Relaxed structures from a DFT study of the gas-phase insertion BBr3 + SiCl2 → BBr2SiBrCl2

They can include metastable forms and fragments. Learned potentials proposed many of the starting structures.

A free molecule (1 B, 3 Br, 2 Cl and 1 Si atoms, singlet), relaxed in ωB97X-D3(BJ):
7
pbc="F F F"
Cl 2.3 -0.291 0.884
Si 0.38 -0.648 0.328
Cl -0.616 -1.436 1.913
Br 0.365 -2.091 -1.328
B -0.524 0.996 -0.361
Br -2.407 1.085 -0.318
Br 0.502 2.385 -1.118
